Relaxed structures from a DFT study of these cases:
- the Ti-H pair (Ti on Cu's site and interstitial H) in Cu (Fm-3m); 108-site supercell
- Ti on Cu's site in Cu (Fm-3m); 108-site supercell
- interstitial H in Cu (Fm-3m); 108-site supercell

They can include metastable forms, forms that only their symmetry keeps from distorting, and reference structures, such as a clean host or a free molecule. Many lattices were held, and may come from another functional. Learned potentials proposed many of the starting structures, and made any amorphous part.

A supercell with Ti in place of Cu and interstitial H (107 Cu, 1 H and 1 Ti atoms), relaxed in r2SCAN:
109
Lattice="0 0 10.7158 10.7158 0 0 0 10.7158 0" pbc="T T T"
Cu 1.786 1.787 0.001
Cu 0.018 3.59 0
Cu 3.553 3.59 0
Cu 1.786 5.358 0.003
Cu 5.357 5.358 0.001
Cu 8.931 5.358 0.001
Cu 0.018 7.125 0
Cu 3.553 7.125 0
Cu 1.786 8.929 0.001
Cu 1.786 0 1.786
Cu 5.299 0 1.811
Cu 8.989 0 1.811
Cu 0.008 1.798 1.794
Cu 3.564 1.798 1.794
Cu 7.144 1.845 1.811
Cu 1.786 3.578 1.792
Cu 5.346 3.58 1.794
Cu 8.942 3.58 1.794
Cu 0.006 5.358 1.792
Cu 3.566 5.358 1.792
Cu 7.144 5.358 1.786
Cu 1.786 7.138 1.792
Cu 5.346 7.136 1.794
Cu 8.942 7.136 1.794
Cu 0.008 8.918 1.794
Cu 3.564 8.918 1.794
Cu 7.144 8.871 1.811
H 7.144 0 1.897
Cu 0.013 0 3.59
Cu 3.558 0 3.59
Cu 1.786 1.792 3.576
Cu 5.342 1.802 3.598
Cu 8.946 1.802 3.598
Cu 0.007 3.579 3.577
Cu 3.565 3.579 3.577
Cu 7.144 3.585 3.59
Cu 1.786 5.358 3.576
Cu 5.352 5.358 3.576
Cu 8.935 5.358 3.576
Cu 0.007 7.136 3.577
Cu 3.565 7.136 3.577
Cu 7.144 7.13 3.59
Cu 1.786 8.924 3.576
Cu 5.342 8.914 3.598
Cu 8.946 8.914 3.598
Cu 7.144 0 3.662
Cu 1.786 0 5.352
Cu 5.343 0 5.371
Cu 8.945 0 5.371
Cu 0.013 1.796 5.361
Cu 3.559 1.796 5.361
Cu 7.144 1.801 5.371
Cu 1.786 3.579 5.356
Cu 5.347 3.585 5.361
Cu 8.94 3.585 5.361
Cu 0.007 5.358 5.356
Cu 3.565 5.358 5.356
Cu 7.144 5.358 5.352
Cu 1.786 7.137 5.356
Cu 5.347 7.131 5.361
Cu 8.94 7.131 5.361
Cu 0.013 8.919 5.361
Cu 3.559 8.919 5.361
Cu 7.144 8.915 5.371
Cu 0.027 0 7.125
Cu 3.545 0 7.125
Cu 7.144 0 7.148
Cu 1.786 1.795 7.138
Cu 5.343 1.801 7.133
Cu 8.945 1.801 7.133
Cu 0.009 3.581 7.139
Cu 3.563 3.581 7.139
Cu 7.144 3.599 7.125
Cu 1.786 5.358 7.138
Cu 5.349 5.358 7.138
Cu 8.939 5.358 7.138
Cu 0.009 7.135 7.139
Cu 3.563 7.135 7.139
Cu 7.144 7.117 7.125
Cu 1.786 8.921 7.138
Cu 5.343 8.915 7.133
Cu 8.945 8.915 7.133
Cu 1.786 0 8.927
Cu 5.315 0 8.884
Cu 8.973 0 8.884
Cu 0.016 1.799 8.918
Cu 3.556 1.799 8.918
Cu 7.144 1.829 8.884
Cu 1.786 3.581 8.925
Cu 5.345 3.588 8.918
Cu 8.943 3.588 8.918
Cu 0.009 5.358 8.925
Cu 3.563 5.358 8.925
Cu 7.144 5.358 8.927
Cu 1.786 7.135 8.925
Cu 5.345 7.128 8.918
Cu 8.943 7.128 8.918
Cu 0.016 8.917 8.918
Cu 3.556 8.917 8.918
Cu 7.144 8.887 8.884
Cu 0.001 0 10.707
Cu 3.571 0 10.707
Ti 7.144 0 10.651
Cu 5.323 1.821 10.701
Cu 8.964 1.821 10.701
Cu 7.144 3.572 10.707
Cu 7.144 7.143 10.707
Cu 5.323 8.895 10.701
Cu 8.964 8.895 10.701

A supercell with Ti in place of Cu and interstitial H (107 Cu, 1 H and 1 Ti atoms), relaxed in r2SCAN:
109
Lattice="0 0 10.7158 10.7158 0 0 0 10.7158 0" pbc="T T T"
Cu 0.018 3.588 0
Cu 1.788 5.356 -0.001
Cu 3.556 7.126 0
Cu 1.789 0.005 1.786
Cu 5.327 0.005 1.817
Cu 8.959 0.044 1.815
Cu 0.018 1.799 1.794
Cu 3.562 1.796 1.795
Cu 7.138 1.817 1.817
Cu 1.789 3.578 1.793
Cu 5.348 3.582 1.795
Cu 8.939 3.583 1.795
Cu 0.012 5.354 1.792
Cu 3.566 5.355 1.793
Cu 7.139 5.355 1.786
Cu 1.79 7.132 1.792
Cu 5.345 7.126 1.794
Cu 8.939 7.095 1.795
Cu 0.048 8.921 1.795
Cu 3.561 8.921 1.795
Cu 7.099 8.901 1.815
H 8.935 8.925 1.791
Cu 0.023 0.008 3.595
Cu 3.556 0 3.59
Cu 7.134 0.01 3.582
Cu 1.79 1.793 3.58
Cu 5.346 1.798 3.585
Cu 8.938 1.799 3.59
Cu 0.007 3.575 3.579
Cu 3.568 3.576 3.579
Cu 7.143 3.588 3.59
Cu 1.79 5.353 3.58
Cu 5.351 5.354 3.58
Cu 8.936 5.354 3.584
Cu 0.016 7.128 3.588
Cu 3.569 7.137 3.579
Cu 7.136 7.121 3.595
Cu 1.79 8.923 3.584
Cu 5.345 8.922 3.59
Cu 8.939 8.921 3.62
Cu 1.788 0.001 5.36
Cu 5.353 0.003 5.362
Cu 8.93 0.005 5.361
Cu 0.008 1.793 5.362
Cu 3.565 1.793 5.358
Cu 7.141 1.791 5.362
Cu 1.788 3.576 5.359
Cu 5.351 3.579 5.358
Cu 8.937 3.578 5.361
Cu 0.008 5.353 5.362
Cu 3.568 5.356 5.359
Cu 7.143 5.356 5.36
Cu 1.79 7.136 5.362
Cu 5.351 7.136 5.362
Cu 8.936 7.132 5.362
Cu 0.012 8.923 5.362
Cu 3.566 8.923 5.361
Cu 7.139 8.93 5.361
Cu 0.018 0 7.128
Cu 3.552 0.002 7.124
Cu 7.142 0.002 7.146
Cu 1.786 1.793 7.137
Cu 5.346 1.798 7.131
Cu 8.939 1.796 7.134
Cu 0.007 3.576 7.14
Cu 3.566 3.578 7.138
Cu 7.142 3.591 7.124
Cu 1.788 5.356 7.14
Cu 5.351 5.358 7.137
Cu 8.937 5.355 7.138
Cu 0.007 7.137 7.141
Cu 3.568 7.137 7.14
Cu 7.143 7.126 7.128
Cu 1.789 8.923 7.138
Cu 5.348 8.921 7.134
Cu 8.939 8.921 7.133
Cu 1.79 0.003 8.925
Cu 5.318 0.004 8.89
Cu 8.961 0.005 8.899
Cu 0.013 1.798 8.918
Cu 3.559 1.798 8.918
Cu 7.14 1.826 8.89
Cu 1.786 3.579 8.923
Cu 5.346 3.585 8.918
Cu 8.939 3.582 8.919
Cu 0.008 5.354 8.923
Cu 3.565 5.358 8.923
Cu 7.141 5.354 8.925
Cu 1.79 7.136 8.923
Cu 5.346 7.13 8.918
Cu 8.938 7.126 8.917
Cu 0.018 8.922 8.917
Cu 3.562 8.921 8.919
Cu 7.138 8.899 8.899
Cu 0.01 0.01 10.706
Cu 3.574 0.002 10.714
Ti 7.114 0.029 10.686
Cu 1.79 1.791 10.713
Cu 5.318 1.826 10.712
Cu 8.961 1.817 10.71
Cu 3.552 3.591 10.714
Cu 7.142 3.57 10.714
Cu 5.353 5.354 10.713
Cu 8.93 5.355 10.711
Cu 0.023 7.121 10.708
Cu 7.134 7.134 10.706
Cu 1.789 8.93 10.711
Cu 5.327 8.899 10.71
Cu 8.959 8.901 10.671

A supercell with Ti in place of Cu and interstitial H (107 Cu, 1 H and 1 Ti atoms), relaxed in r2SCAN:
109
Lattice="0 0 10.7158 10.7158 0 0 0 10.7158 0" pbc="T T T"
Cu 3.574 0 0.038
Ti 7.159 0 0.013
Cu 10.711 0 0.009
Cu 1.774 1.797 0.011
Cu 5.34 1.823 0.012
Cu 8.962 1.821 0.003
Cu 0.012 3.594 0.002
Cu 3.556 3.589 0.005
Cu 7.147 3.575 0.002
Cu 1.785 5.358 0.001
Cu 5.358 5.358 0.001
Cu 8.929 5.358 0.001
Cu 0.012 7.122 0.002
Cu 3.556 7.127 0.005
Cu 7.147 7.14 0.002
Cu 1.774 8.919 0.011
Cu 5.34 8.893 0.012
Cu 8.962 8.895 0.003
Cu 1.78 0 1.79
Cu 5.335 0 1.82
Cu 8.964 0 1.823
Cu 0.006 1.8 1.8
Cu 3.562 1.8 1.797
Cu 7.148 1.82 1.82
Cu 1.783 3.582 1.795
Cu 5.351 3.586 1.797
Cu 8.937 3.585 1.796
Cu 0.004 5.358 1.793
Cu 3.565 5.358 1.792
Cu 7.144 5.358 1.787
Cu 1.783 7.134 1.795
Cu 5.351 7.13 1.797
Cu 8.937 7.131 1.796
Cu 0.006 8.916 1.8
Cu 3.562 8.915 1.797
Cu 7.148 8.896 1.82
Cu 0.018 0 3.591
Cu 3.557 0 3.592
Cu 7.148 0 3.571
Cu 1.785 1.793 3.578
Cu 5.351 1.797 3.582
Cu 8.939 1.797 3.581
Cu 0.003 3.579 3.577
Cu 3.566 3.579 3.577
Cu 7.145 3.591 3.588
Cu 1.784 5.358 3.576
Cu 5.352 5.358 3.577
Cu 8.934 5.358 3.577
Cu 0.003 7.136 3.577
Cu 3.566 7.137 3.577
Cu 7.145 7.125 3.588
Cu 1.785 8.923 3.578
Cu 5.351 8.919 3.582
Cu 8.939 8.919 3.581
Cu 1.782 0 5.358
Cu 5.366 0 5.355
Cu 8.933 0 5.354
Cu 0.002 1.795 5.354
Cu 3.567 1.798 5.356
Cu 7.149 1.79 5.352
Cu 1.782 3.581 5.354
Cu 5.355 3.582 5.354
Cu 8.934 3.58 5.356
Cu 0.001 5.358 5.356
Cu 3.567 5.358 5.356
Cu 7.145 5.358 5.356
Cu 1.782 7.135 5.354
Cu 5.355 7.134 5.354
Cu 8.934 7.136 5.356
Cu 0.002 8.921 5.354
Cu 3.567 8.918 5.356
Cu 7.149 8.926 5.352
Cu 0.013 0 7.121
Cu 3.562 0 7.092
Cu 7.152 0 7.135
Cu 1.774 1.802 7.127
Cu 5.363 1.805 7.123
Cu 8.938 1.796 7.132
Cu -0.001 3.581 7.136
Cu 3.567 3.579 7.133
Cu 7.147 3.591 7.126
Cu 1.783 5.358 7.137
Cu 5.354 5.358 7.136
Cu 8.934 5.358 7.137
Cu -0.001 7.135 7.136
Cu 3.567 7.136 7.133
Cu 7.147 7.124 7.126
Cu 1.774 8.914 7.127
Cu 5.363 8.911 7.123
Cu 8.938 8.92 7.132
Cu 1.737 0 8.93
H 3.538 0 8.914
Cu 5.376 0 8.897
Cu 8.965 0 8.9
Cu 0.006 1.803 8.921
Cu 3.563 1.833 8.922
Cu 7.148 1.819 8.901
Cu 1.78 3.581 8.924
Cu 5.355 3.584 8.922
Cu 8.936 3.584 8.921
Cu 0.002 5.358 8.924
Cu 3.566 5.358 8.924
Cu 7.144 5.358 8.929
Cu 1.78 7.135 8.924
Cu 5.355 7.132 8.922
Cu 8.936 7.132 8.921
Cu 0.006 8.912 8.921
Cu 3.563 8.883 8.922
Cu 7.148 8.897 8.901

A supercell with Ti in place of Cu and interstitial H (107 Cu, 1 H and 1 Ti atoms), relaxed in r2SCAN:
109
Lattice="0 0 10.7158 10.7158 0 0 0 10.7158 0" pbc="T T T"
Cu 5.322 8.894 0.002
H 8.204 1.06 1.06
Cu 0.029 1.8 1.8
Cu 3.558 1.797 1.797
Cu 1.791 3.583 1.792
Cu 5.326 3.602 1.795
Cu 8.944 3.601 1.8
Cu 0.012 5.363 1.792
Cu 3.562 5.363 1.791
Cu 7.139 5.357 1.787
Cu 1.791 7.134 1.791
Cu 5.345 7.131 1.796
Cu 8.941 7.13 1.797
Cu 0.031 8.898 1.795
Cu 3.559 8.917 1.796
Cu 7.138 8.887 1.82
Cu 1.785 10.711 1.787
Cu 5.316 10.71 1.82
Cu 7.05 1.872 1.872
Cu 9.016 10.622 1.872
Cu 1.791 1.792 3.583
Cu 5.326 1.795 3.602
Cu 8.944 1.8 3.601
Cu 0.005 3.577 3.577
Cu 3.561 3.582 3.582
Cu 7.142 3.6 3.6
Cu 1.786 5.358 3.58
Cu 5.346 5.362 3.583
Cu 8.935 5.363 3.583
Cu 0.01 7.133 3.582
Cu 3.566 7.138 3.58
Cu 7.14 7.121 3.591
Cu 1.79 8.918 3.583
Cu 5.346 8.918 3.584
Cu 8.939 8.898 3.602
Cu 0.028 10.714 3.6
Cu 3.549 10.711 3.591
Cu 7.137 10.708 3.584
Cu 0.012 1.792 5.363
Cu 3.562 1.791 5.363
Cu 7.139 1.787 5.357
Cu 1.786 3.58 5.358
Cu 5.346 3.583 5.362
Cu 8.935 3.583 5.363
Cu 0.008 5.358 5.358
Cu 3.566 5.361 5.361
Cu 7.14 5.361 5.361
Cu 1.789 7.138 5.361
Cu 5.349 7.139 5.362
Cu 8.935 7.134 5.363
Cu 0.011 8.918 5.362
Cu 3.567 8.921 5.362
Cu 7.139 8.922 5.362
Cu 1.789 10.712 5.361
Cu 5.351 10.711 5.362
Cu 8.93 10.711 5.357
Cu 1.791 1.791 7.134
Cu 5.345 1.796 7.131
Cu 8.941 1.797 7.13
Cu 0.01 3.582 7.133
Cu 3.566 3.58 7.138
Cu 7.14 3.591 7.121
Cu 1.789 5.361 7.138
Cu 5.349 5.362 7.139
Cu 8.935 5.363 7.134
Cu 0.008 7.138 7.138
Cu 3.568 7.14 7.14
Cu 7.142 7.127 7.127
Cu 1.79 8.921 7.139
Cu 5.348 8.92 7.137
Cu 8.94 8.917 7.131
Cu 0.019 10.711 7.121
Cu 3.555 10.714 7.127
Cu 7.141 10.713 7.141
Cu 5.322 0.002 8.894
Cu 0.031 1.795 8.898
Cu 3.559 1.796 8.917
Cu 7.138 1.82 8.887
Cu 1.79 3.583 8.918
Cu 5.346 3.584 8.918
Cu 8.939 3.602 8.898
Cu 0.011 5.362 8.918
Cu 3.567 5.362 8.921
Cu 7.139 5.362 8.922
Cu 1.79 7.139 8.921
Cu 5.348 7.137 8.92
Cu 8.94 7.131 8.917
Cu 0.013 8.918 8.918
Cu 3.565 8.92 8.92
Cu 7.146 8.894 8.894
Cu 1.79 10.711 8.922
Cu 8.964 10.71 8.887
Cu 9.016 1.872 10.622
Cu 1.785 1.787 10.711
Cu 5.316 1.82 10.71
Cu 0.028 3.6 10.714
Cu 3.549 3.591 10.711
Cu 7.137 3.584 10.708
Cu 1.789 5.361 10.712
Cu 5.351 5.362 10.711
Cu 8.93 5.357 10.711
Cu 0.019 7.121 10.711
Cu 3.555 7.127 10.714
Cu 7.141 7.141 10.713
Cu 1.79 8.922 10.711
Cu 8.964 8.887 10.71
Cu 0.012 10.708 10.708
Cu 3.569 10.713 10.713
Ti 7.124 10.696 10.696

A supercell with Ti in place of Cu and interstitial H (107 Cu, 1 H and 1 Ti atoms), relaxed in r2SCAN:
109
Lattice="0 0 10.7158 10.7158 0 0 0 10.7158 0" pbc="T T T"
Cu 1.784 1.783 0.003
Cu 8.978 1.81 0.006
Cu 0.019 3.591 0.003
Cu 3.54 3.595 0.006
Cu 1.782 5.365 0.002
Cu 5.353 5.371 0.006
Cu 8.944 5.37 0.002
Cu 0.017 7.13 0.001
Cu 3.552 7.132 0.002
Cu 7.147 7.145 0.003
Cu 1.782 8.925 0.001
Cu 5.327 8.898 0.003
Cu 8.963 8.898 0.001
Cu 0.004 10.71 0.002
Cu 3.556 10.699 0.001
Ti 7.154 10.704 0.011
Cu 5.258 1.769 0.06
Cu 7.197 3.619 0.053
Cu 0.016 1.791 1.801
Cu 3.542 1.793 1.813
Cu 7.15 1.81 1.834
Cu 1.781 3.581 1.797
Cu 5.343 3.589 1.811
Cu 8.951 3.582 1.807
Cu 0.009 5.362 1.796
Cu 3.563 5.361 1.794
Cu 7.146 5.37 1.8
Cu 1.785 7.139 1.794
Cu 5.347 7.137 1.799
Cu 8.942 7.138 1.799
Cu 0.011 8.919 1.797
Cu 3.558 8.918 1.798
Cu 7.145 8.898 1.819
Cu 1.782 10.709 1.791
Cu 5.324 10.707 1.824
Cu 8.965 10.714 1.821
Cu 1.782 1.789 3.582
Cu 5.346 1.793 3.585
Cu 8.945 1.791 3.588
Cu 0.007 3.579 3.579
Cu 3.562 3.58 3.582
Cu 7.146 3.591 3.591
Cu 1.785 5.362 3.578
Cu 5.35 5.363 3.582
Cu 8.94 5.362 3.581
Cu 0.006 7.14 3.578
Cu 3.564 7.14 3.578
Cu 7.145 7.13 3.589
Cu 1.785 8.922 3.579
Cu 5.347 8.92 3.581
Cu 8.941 8.919 3.582
Cu 0.019 10.711 3.591
Cu 3.551 10.711 3.591
Cu 7.145 10.71 3.576
Cu 0.011 1.789 5.354
Cu 3.561 1.789 5.354
Cu 7.147 1.783 5.356
Cu 1.784 3.579 5.356
Cu 5.35 3.581 5.357
Cu 8.941 3.581 5.353
Cu 0.006 5.362 5.357
Cu 3.564 5.363 5.356
Cu 7.146 5.365 5.354
Cu 1.785 7.141 5.357
Cu 5.351 7.142 5.355
Cu 8.938 7.139 5.357
Cu 0.007 8.922 5.357
Cu 3.564 8.923 5.357
Cu 7.145 8.925 5.354
Cu 1.786 10.711 5.358
Cu 5.354 10.71 5.353
Cu 8.935 10.709 5.354
Cu 1.782 1.789 7.133
Cu 5.342 1.787 7.117
Cu 8.957 1.793 7.114
Cu 0.01 3.58 7.134
Cu 3.557 3.579 7.129
Cu 7.15 3.595 7.112
Cu 1.784 5.363 7.136
Cu 5.351 5.371 7.127
Cu 8.938 5.361 7.135
Cu 0.006 7.14 7.136
Cu 3.564 7.143 7.136
Cu 7.145 7.132 7.124
Cu 1.785 8.923 7.136
Cu 5.347 8.917 7.13
Cu 8.942 8.918 7.13
Cu 0.019 10.711 7.123
Cu 3.555 10.713 7.127
Cu 7.144 10.699 7.128
Cu 7.204 1.769 8.83
Cu 0.013 1.793 8.918
Cu 3.545 1.787 8.914
Cu 1.785 3.581 8.922
Cu 5.306 3.624 8.878
Cu 8.955 3.589 8.915
Cu 0.01 5.363 8.922
Cu 3.555 5.371 8.923
Cu 7.15 5.371 8.925
Cu 1.783 7.142 8.923
Cu 5.347 7.136 8.919
Cu 8.943 7.137 8.919
Cu 0.009 8.92 8.919
Cu 3.558 8.917 8.919
Cu 7.147 8.898 8.899
Cu 1.781 10.71 8.926
Cu 5.326 10.701 8.898
Cu 8.968 10.707 8.896
H 6.258 2.66 9.83
